Relaxed surfaces of BaSb2O6 (P-31m)

Miller indices refer to the conventional cell with roughly a = 5.3 Å, c = 5.8 Å. A slab's termination, or an adsorbate's site, needn't be the most stable one. Unless it was free, the lattice is the bulk crystal's, which may come from another functional.

A (10-12) slab (10 Ba, 60 O and 20 Sb atoms), relaxed in r2SCAN:
90
Lattice="10.6461 0 0 0 10.8964 0 0 0 28.0877" pbc="T T F"
Ba 8.127 7.563 8.145
O 6.395 10.461 8.096
O 1.013 10.761 8.126
O 3.671 9.772 8.448
O 8.994 9.891 8.408
O 7.414 2.262 8.88
O 2.502 2.27 8.988
Sb 2.65 0.413 9.094
Sb 7.855 0.478 9.102
O 0.308 8.08 9.258
O 5.964 7.967 9.388
Sb 5.276 9.858 9.613
Sb 10.613 10.019 9.612
O 9.567 0.765 10.096
O 4.318 0.597 10.215
Ba 5.193 3.086 10.308
O 3.709 6.3 10.274
O 8.945 6.439 10.263
Ba 0.267 3.055 10.397
O 6.904 10.579 10.607
O 1.566 10.694 10.626
O 6.359 5.468 10.841
O 0.939 5.583 10.818
Sb 5.282 7.142 11.104
Sb 10.601 7.3 11.061
O 4.625 9.001 11.276
O 9.92 9.165 11.289
O 3.144 4.005 11.789
O 8.667 4.005 11.855
Sb 2.601 5.94 11.875
Sb 7.979 5.876 11.938
O 1.616 7.675 12.096
O 6.904 7.545 12.213
O 4.237 6.684 12.75
O 9.592 6.764 12.704
O 1.016 2.504 12.828
O 6.334 2.567 12.805
Ba 2.768 10.059 12.92
Ba 7.974 9.986 12.964
O 9.003 1.575 13.448
O 3.671 1.679 13.398
Sb 8.002 3.299 13.622
Sb 2.645 3.379 13.614
O 7.41 5.21 13.73
O 1.975 5.261 13.662
O 0.686 0.124 14.425
O 5.898 0.175 14.358
Sb 0.016 2.007 14.474
Sb 5.306 2.086 14.466
O 4.305 3.811 14.639
O 9.637 3.706 14.69
Ba 5.333 6.296 15.124
Ba 10.539 6.223 15.168
O 6.974 2.818 15.282
O 1.646 2.881 15.26
O 9.071 9.598 15.338
O 3.716 9.518 15.384
O 6.403 8.737 15.875
O 1.045 8.607 15.991
Sb 5.329 10.406 16.15
O 4.641 1.38 16.233
Sb 0.061 10.342 16.212
O 10.164 1.381 16.299
O 3.387 7.116 16.798
O 8.683 7.281 16.811
Sb 2.707 8.982 17.027
Sb 8.026 9.139 16.984
O 6.949 10.814 17.247
O 1.722 10.699 17.27
O 1.096 5.588 17.462
O 6.404 5.703 17.481
Ba 2.394 2.331 17.691
Ba 8.115 2.299 17.78
O 4.362 9.843 17.825
O 9.599 9.982 17.813
O 8.989 4.789 17.873
O 3.741 4.62 17.992
Sb 2.695 6.262 18.476
Sb 8.031 6.424 18.474
O 7.343 8.315 18.699
O 2.353 8.202 18.83
Sb 5.452 4.907 18.986
Sb 0.012 4.973 18.994
O 0.159 3.116 19.1
O 5.894 3.124 19.207
O 9.636 6.509 19.64
O 4.314 6.391 19.68
Ba 5.18 8.719 19.943
O 1.649 5.521 19.961
O 6.913 5.821 19.991

A (11-22) slab (6 Ba, 36 O and 12 Sb atoms), relaxed in r2SCAN:
54
Lattice="7.878 0 0 0 9.2198 0 0 0 28.0256" pbc="T T F"
O 4.035 0 8.11
O 2.014 2.035 8.852
O 2.014 7.184 8.852
Ba 0.158 0 9.253
Sb 3.723 1.496 9.376
Sb 3.723 7.723 9.376
O 5.704 1.741 9.514
O 5.704 7.479 9.514
O 6.254 4.61 9.822
O 3.359 0 10.619
O 3.825 2.955 10.724
Ba 1.658 4.61 10.682
O 3.825 6.265 10.724
Sb 5.795 3.088 11.014
Sb 5.795 6.132 11.014
O 7.717 2.738 11.431
O 7.717 6.482 11.431
O 0.042 0 11.828
O 5.509 4.61 12.249
O 5.625 1.808 12.555
O 5.625 7.412 12.555
Sb 7.536 1.534 13.045
Sb 7.536 7.686 13.045
Ba 3.716 0 13.244
O 1.584 1.723 13.526
O 1.584 7.496 13.526
O 1.897 4.61 13.768
O 7.095 0 14.257
O 7.408 2.887 14.5
O 7.408 6.333 14.5
Ba 5.276 4.61 14.782
Sb 1.455 3.076 14.981
Sb 1.455 6.144 14.981
O 3.366 2.802 15.471
O 3.366 6.418 15.471
O 3.483 0 15.777
O 1.072 4.61 16.198
O 1.275 1.872 16.595
O 1.275 7.347 16.595
Sb 3.197 1.522 17.011
Sb 3.197 7.698 17.011
Ba 7.333 0 17.343
O 5.167 1.655 17.302
O 5.167 7.565 17.302
O 5.632 4.61 17.406
O 2.737 0 18.204
O 3.288 2.869 18.511
O 3.288 6.351 18.511
Sb 5.269 3.113 18.65
Sb 5.269 6.106 18.65
Ba 0.956 4.61 18.773
O 6.978 2.575 19.173
O 6.978 6.645 19.173
O 4.957 4.61 19.916

A (0001) slab (8 Ba, 48 O and 16 Sb atoms), relaxed in r2SCAN with the first 22 atoms held:
72
Lattice="5.3231 0 0 0 9.2198 0 0 0 39.0302" pbc="T T F"
Sb 2.662 1.537 16.611
Sb 0 3.073 16.611
Sb 0 6.147 16.611
Sb 2.662 7.683 16.611
O 2.05 0 17.731
O 4.298 1.775 17.731
O 1.637 2.835 17.731
O 4.711 4.61 17.731
O 1.637 6.385 17.731
O 4.298 7.445 17.731
Ba 0 0 19.515
Ba 2.662 4.61 19.515
O 3.273 0 21.299
O 1.025 1.775 21.299
O 3.686 2.835 21.299
O 0.612 4.61 21.299
O 3.686 6.385 21.299
O 1.025 7.445 21.299
Sb 2.662 1.537 22.419
Sb 0 3.073 22.419
Sb 0 6.147 22.419
Sb 2.662 7.683 22.419
Ba 5.261 0 8.358
O 3.744 2.701 9.62
O 3.744 6.519 9.62
O 3.187 0 9.651
O 1.025 1.729 9.713
O 0.633 4.61 9.693
O 1.025 7.491 9.713
Sb 2.675 1.565 10.83
Sb 5.312 3.102 10.769
Sb 5.312 6.118 10.769
Sb 2.675 7.655 10.83
O 2.087 0 11.929
O 4.316 1.784 11.935
O 1.626 2.85 11.91
O 4.655 4.61 11.906
O 1.626 6.37 11.91
O 4.316 7.436 11.935
Ba 0.004 0 13.711
Ba 2.659 4.61 13.708
O 3.273 0 15.492
O 1.025 1.774 15.492
O 3.686 2.834 15.492
O 0.612 4.61 15.491
O 3.686 6.386 15.492
O 1.025 7.446 15.492
O 2.05 0 23.539
O 4.298 1.776 23.538
O 1.637 2.836 23.539
O 4.712 4.61 23.538
O 1.637 6.384 23.539
O 4.298 7.444 23.538
Ba 0.003 0 25.322
Ba 2.658 4.61 25.319
O 3.33 0 27.125
O 1.036 1.76 27.12
O 3.668 2.826 27.095
O 0.575 4.61 27.102
O 3.668 6.394 27.095
O 1.036 7.46 27.12
Sb 5.309 3.045 28.2
Sb 5.309 6.175 28.2
Sb 2.673 1.508 28.262
Sb 2.673 7.712 28.262
O 2.028 0 29.337
O 1.636 2.881 29.317
O 1.636 6.339 29.317
O 4.24 1.909 29.41
O 4.798 4.61 29.379
O 4.24 7.311 29.41
Ba 2.723 4.61 30.672
